Relaxed surfaces of YCuO2 (P21/m)

Miller indices refer to the conventional cell with roughly a = 19.3 Å, b = 3.5 Å, c = 11.4 Å, beta = 75.9°. A slab's termination, or an adsorbate's site, needn't be the most stable one. Unless it was free, the lattice is the bulk crystal's, which may come from another functional.

A (413) slab (60 Cu, 120 O and 60 Y atoms), relaxed in r2SCAN+U with the first 86 atoms held:
240
Lattice="15.5483 0 0 -2.5507 20.0506 0 0 0 27.3811" pbc="T T F"
Y 3.477 6.283 11.567
Cu 9.162 11.683 11.561
Cu 6.501 5.44 11.674
Cu 7.93 8.403 11.654
O 3.849 0.021 12.109
O 8.929 0.239 12.09
O 5.316 2.812 12.061
O 10.347 3.596 12.21
O 0.07 16.879 12.239
O 5.137 16.966 12.158
Y 3.24 2.225 12.346
O 3.937 13.616 12.255
Y -0.689 19.047 12.315
O 1.143 1.172 12.434
O 1.485 7 12.432
O 2.729 10.315 12.365
O -1.131 13.577 12.354
Y -1.881 15.731 12.433
O 11.638 1.105 12.536
O 11.979 6.933 12.533
O 13.22 10.287 12.478
Y 12.453 12.424 12.534
O 12.899 17.868 12.489
Y 9.883 5.88 12.621
O 11.703 14.579 12.613
O 7.842 17.84 12.602
Y 11.261 9.108 12.652
O 10.501 11.277 12.728
O 6.635 14.54 12.712
O 2.775 4.508 12.757
O 5.434 11.19 12.809
O 7.807 5.293 12.906
O 4.193 7.866 12.877
O 9.273 8.084 12.858
Cu 6.621 2.665 13.293
Cu 2.642 19.752 13.313
Y 9.646 1.822 13.4
Cu 1.41 16.473 13.406
Cu 0.209 13.131 13.507
Y 5.929 18.57 13.55
Cu -0.995 9.849 13.627
Y 4.681 15.277 13.622
Cu 12.98 0.638 13.682
Cu 13.308 6.548 13.699
Y 2.26 8.667 13.831
Y 3.508 11.96 13.759
Cu 9.184 17.387 13.754
Cu 7.98 14.106 13.874
Y 1.094 5.364 13.981
Cu 6.779 10.764 13.975
Cu 4.119 4.521 14.088
Cu 5.547 7.484 14.068
O 2.933 1.893 14.475
O -1.084 19.152 14.523
O 3.996 19.371 14.504
O 7.964 2.677 14.624
O 2.755 16.047 14.572
O 1.554 12.697 14.669
O 13.236 15.96 14.653
Y 12.477 18.128 14.729
O 14.309 0.253 14.848
Y 0.857 1.306 14.76
O 14.65 6.081 14.846
O 0.347 9.397 14.779
O 12.035 12.658 14.768
Y 11.285 14.812 14.847
O 9.255 0.186 14.95
O 9.597 6.014 14.947
O 10.838 9.368 14.892
Y 10.07 11.505 14.948
O 10.517 16.949 14.903
Y 7.5 4.961 15.035
O 9.32 13.66 15.027
O 5.46 16.921 15.016
Y 8.878 8.189 15.066
O 8.119 10.358 15.142
O 4.252 13.621 15.126
O 0.393 3.589 15.171
O 3.052 10.271 15.223
O 5.424 4.374 15.32
O 1.81 6.947 15.291
O 6.891 7.165 15.272
Cu 4.239 1.746 15.707
Cu 0.259 18.834 15.727
Y 7.263 0.903 15.814
Cu -0.972 15.554 15.82
O 2.413 12.167 7.779
Y 1.453 14.201 7.763
O 0.908 16.184 7.807
O 1.269 8.835 7.891
O 0.086 0.667 8.016
O -0.277 13.024 7.963
O 14.188 9.729 8.123
Y 0.563 10.97 8.107
Y -0.56 7.795 8.331
O 7.573 8.281 8.337
O 11.542 17.802 8.299
O 10.248 14.687 8.405
O 13.831 5.945 8.532
O 9.043 11.431 8.483
Cu 3.81 11.664 8.783
Y 11.377 20.008 8.765
Cu 2.651 8.41 8.921
Cu -1.297 19.836 9.031
Y 8.566 13.545 9.111
Y 9.835 16.802 9.081
Y 7.333 10.33 9.2
Cu 12.815 16.761 9.202
Y 5.989 7.219 9.32
Cu 9.004 7.5 9.303
Cu 11.511 13.619 9.33
Y 14.682 4.125 9.41
Cu 10.255 10.306 9.424
Cu 9.33 2.308 9.534
O 7.879 3.523 9.509
Cu 9.021 4.992 9.633
O 7.544 17.804 9.641
Cu 5.71 18.36 9.642
O 6.26 0.926 9.704
O 10.892 1.338 9.744
O 6.307 14.516 9.744
Cu 2.305 3.382 9.777
O 5.265 11.157 9.786
Cu 4.545 15.259 9.814
Y 0.543 16.705 9.787
O 1.081 4.7 9.859
O 2.512 17.87 9.919
O 13.954 1.963 10.037
O 3.646 2.118 9.972
Y 5.698 3.019 9.986
O 4.014 7.882 9.995
Y -0.855 13.471 10.036
O 1.244 14.472 9.971
Y 1.797 19.929 9.989
Y 13.415 10.199 10.121
O -1.547 15.646 10.138
O -0.162 18.863 10.063
O 10.177 6.313 10.23
O -0.072 11.284 10.199
O 12.687 12.422 10.235
O 5.259 5.365 10.32
Y 12.459 6.598 10.301
O 11.445 9.172 10.346
O 10.151 18.762 10.335
O 14.207 8.06 10.377
O 8.906 15.321 10.529
O 7.713 12.122 10.612
O 6.472 8.802 10.7
Cu 7.634 0.52 10.807
O 13.095 4.595 10.814
Cu 3.857 17.374 10.936
Cu 2.645 14.104 11.046
Y 8.265 19.533 11.011
Y 12.051 2.679 11.054
Cu -0.19 1.502 11.19
Y 7.095 16.185 11.229
Cu 1.274 10.807 11.337
Y 5.85 12.895 11.291
Y 4.578 9.661 11.364
Cu 11.508 18.314 11.447
Cu 8.346 3.634 11.512
Cu 0.036 7.595 11.487
Cu 10.288 14.899 11.588
Cu 13.449 12.338 15.793
Cu 2.393 3.552 15.87
Cu 12.229 8.923 15.934
Cu 8.153 19.641 15.894
Cu 6.915 16.43 16.044
Y 3.611 17.575 16.017
Y 2.339 14.342 16.09
Cu 10.93 5.684 16.191
Y 1.094 11.052 16.153
Y 14.238 4.507 16.327
Cu 5.544 13.133 16.335
Y -0.076 7.703 16.37
Cu 4.332 9.863 16.445
O 13.193 2.591 16.568
Cu 3.106 6.666 16.574
O 1.717 18.434 16.681
O 0.476 15.114 16.769
O -0.716 11.915 16.852
O 13.587 8.474 17.046
O 12.293 18.064 17.035
O 9.531 19.177 17.004
Y 13.83 0.588 17.08
O 5.481 1.821 17.061
O 11.051 14.814 17.146
O 0.563 0.873 17.151
O 9.736 11.59 17.243
O 8.261 15.953 17.183
O 12.335 5.223 17.344
O 8.352 8.373 17.318
Y 9.045 13.765 17.345
Y 10.322 17.038 17.26
Y 5.042 4.166 17.395
O 7.094 5.068 17.409
Y 6.392 7.307 17.392
O 6.945 12.764 17.41
O 4.176 19.354 17.386
O 9.659 2.486 17.522
O 5.677 9.366 17.462
Cu 8.435 3.804 17.604
O -0.153 5.848 17.637
Y 7.646 10.532 17.594
Cu 3.644 11.977 17.567
O 1.882 12.72 17.637
O 2.924 16.079 17.596
Cu 1.719 2.193 17.748
O 4.479 6.26 17.677
Cu 2.479 8.876 17.739
O 0.645 9.433 17.74
Cu 1.41 4.878 17.847
O 2.861 3.663 17.872
Y 11.606 3.061 17.971
Cu -2.066 16.931 17.957
Cu 12.226 13.617 18.051
Cu -0.815 19.737 18.078
Y 2.2 20.017 18.061
Cu 10.923 10.475 18.179
Y 0.856 16.906 18.181
Y 13.903 10.434 18.3
Y -0.377 13.691 18.27
Cu 9.486 7.4 18.35
Cu 5.539 18.827 18.46
Y 12.361 7.228 18.616
Cu 4.38 15.573 18.598
O 12.458 1.241 18.85
O -0.854 15.805 18.899
O 13.489 12.55 18.976
O 0.616 18.955 19.044
Y 8.749 19.442 19.05
O 12.195 9.435 19.082
Y 7.626 16.266 19.274
O 9.55 17.507 19.258
O 10.654 6.519 19.365
O 8.466 14.212 19.418
O 6.92 18.401 19.491
O 7.282 11.053 19.574
Y 6.736 13.036 19.618
O 5.777 15.069 19.602

A (213) slab (48 Cu, 96 O and 48 Y atoms), relaxed in r2SCAN+U with the first 87 atoms held:
192
Lattice="15.5483 0 0 -7.3156 18.8418 0 0 0 27.6563" pbc="T T F"
O 10.189 9.515 11.541
O 5.158 8.718 11.598
Y 4.642 13.013 11.571
O 6.635 18.133 11.553
Cu 8.726 1.338 11.729
Cu 0.951 2.311 11.831
Y 5.622 6.406 11.786
Y -3.095 16.043 11.923
O 11.312 4.421 12.048
Cu 0.142 10.931 11.986
O 6.232 4.214 12.121
O 3.526 5.411 12.141
Cu 7.93 11.93 12.103
Y 11.997 0.237 12.244
O -1.528 5.372 12.256
O 2.729 13.961 12.3
O -2.328 13.963 12.416
O -5.047 14.983 12.405
O 5.434 14.92 12.506
Y 4.244 3.277 12.583
Cu 9.004 7.074 12.589
Y 3.477 9.858 12.562
Cu 0.209 16.975 12.682
Cu 7.98 18.012 12.788
Y 12.028 6.286 12.908
Cu 6.501 9.071 12.881
Y -4.288 12.868 12.887
O 10.071 1.225 12.964
O 5.003 1.162 13.065
O 2.284 2.182 13.054
O 12.775 2.184 13.17
O 1.485 10.773 13.214
Y 3.508 15.908 13.226
O -3.569 10.734 13.33
O 9.273 11.931 13.349
Cu 7.575 4.215 13.367
O 4.193 11.724 13.422
Y 3.052 0.102 13.547
Cu -0.186 5.214 13.484
Cu -0.995 13.834 13.639
Y 9.883 9.739 13.684
Cu 6.779 14.807 13.741
Y 10.862 3.132 13.899
O 5.316 6.63 13.929
O 10.347 7.427 13.872
O 1.554 16.853 13.917
O -3.513 16.841 14.022
O -6.228 17.876 14.017
O 7.807 9.245 14.11
Y 2.26 12.743 14.14
O 4.252 17.864 14.122
O 2.775 8.448 14.167
Cu 6.343 1.068 14.298
Cu 14.117 2.041 14.4
Y 3.24 6.136 14.355
Y -5.478 15.773 14.492
O 8.929 4.151 14.617
Cu -2.24 10.661 14.555
O 3.849 3.945 14.69
O 1.143 5.141 14.709
Cu 5.547 11.661 14.672
O 11.638 5.102 14.825
Y 2.299 18.809 14.813
O 0.347 13.691 14.869
O -4.71 13.693 14.985
O 8.119 14.714 14.974
Y 1.094 9.589 15.131
O 3.052 14.651 15.074
Y 1.862 3.007 15.152
Cu 6.621 6.804 15.158
Cu -2.173 16.706 15.251
Cu 4.119 8.802 15.45
Cu 5.597 17.742 15.357
O 7.688 0.955 15.533
Y 9.646 6.017 15.477
Y 8.878 12.598 15.456
O 2.621 0.892 15.634
O -0.098 1.912 15.623
O 10.393 1.914 15.739
O -0.898 10.504 15.783
Y 1.125 15.638 15.795
Cu 5.192 3.945 15.936
O 9.597 10.465 15.898
O 6.891 11.661 15.918
O 1.81 11.455 15.991
Cu 12.98 4.944 16.053
Y -6.646 18.674 16.116
O 9.919 1.133 8.002
O 2.525 4.053 8.37
Cu -3.253 18.517 8.51
Y 8.178 0.353 8.608
O -1.413 18.368 8.785
O 1.145 0.408 8.94
Cu 4.082 5.061 8.894
Cu 11.269 1.246 9.15
Y 0.548 4.023 9.143
O 9.901 7.472 9.111
O 1.217 17.174 9.107
O 7.317 8.905 9.207
Y 7.977 6.703 9.264
Cu -4.351 16.347 9.344
Cu 3.457 2.81 9.351
O -1.609 4.668 9.478
Y -0.7 16.237 9.471
O 8.529 4.539 9.593
O 5.756 5.59 9.551
O -2.801 15.293 9.769
Y 14.827 0.391 9.875
O 0.778 6.014 9.911
O -0.106 14.227 9.965
O 8.067 16.436 9.988
Y 6.711 3.627 10.12
Cu -4.988 18.626 10.099
Cu 11.309 7.487 10.164
Cu 8.877 9.223 10.227
Y 5.971 10.215 10.202
Cu 2.668 17.106 10.191
O 12.712 1.367 10.291
O 7.46 1.434 10.399
Y -1.216 6.49 10.41
Y -1.911 13.125 10.439
O 4.751 2.333 10.534
O -0.304 2.474 10.54
Cu 9.803 11.395 10.635
O 3.993 11.116 10.719
Cu 9.895 4.516 10.817
O -1.278 11.066 10.84
O -3.915 12.119 10.761
O 6.571 12.218 10.91
Y 6.208 16.167 10.908
Y 5.562 0.372 11.027
Cu 2.198 5.741 10.993
Cu 9.351 15.741 11.104
Y 13.19 3.376 11.154
Cu 1.28 14.112 11.157
O -2.791 7.787 11.332
Y -3.16 10.053 11.325
O 4.144 17.039 11.263
O 7.687 6.804 11.385
O -1.129 17.065 11.441
O -3.812 18.172 11.427
Cu -3.276 13.565 15.996
Cu 4.452 14.531 16.244
O -0.746 16.544 16.232
Y 7.571 9.475 16.321
Y 8.523 3.015 16.416
O 7.969 7.174 16.38
O 7.07 17.63 16.401
O 2.951 6.274 16.547
O 5.485 8.982 16.611
O 1.691 17.661 16.635
O -5.847 16.546 16.671
Cu 11.906 1.827 16.819
Y 0.781 5.906 16.758
O 0.385 8.144 16.759
Cu -3.405 18.774 16.788
Y 7.536 15.55 16.925
Y 0.063 12.616 16.988
O 6.588 3.778 17.096
Cu 10.951 10.255 17.055
O -1.944 13.359 17.133
Y -0.248 18.428 17.095
O -1.176 5.034 17.196
Cu 3.259 11.316 17.159
O 1.439 3.741 17.277
O 9.188 4.845 17.305
Y -0.744 2.971 17.509
Cu 3.292 4.439 17.458
O 8.389 13.592 17.456
O 5.774 14.438 17.461
Y -1.201 9.587 17.731
O 0.371 14.634 17.718
Cu -4.706 15.478 17.805
Y 7.181 5.738 17.87
Cu 4.244 6.642 17.881
Cu 1.848 8.442 17.899
Y 6.404 12.373 17.919
O -2.185 17.908 17.925
O 13.27 1.765 17.968
Y -1.68 15.454 17.983
O -3.15 10.124 18.098
O 4.609 11.33 18.385
O 7.354 10.276 18.474
Cu 9.68 13.052 18.605
Y 5.19 9.213 18.738
O -0.789 11.411 18.651
O 5.83 6.988 18.866
O 3.279 8.366 18.916
Y -2.975 12.259 18.852
O -3.44 14.6 18.892
Cu 9.044 10.814 19.108
O 10.601 11.801 19.581
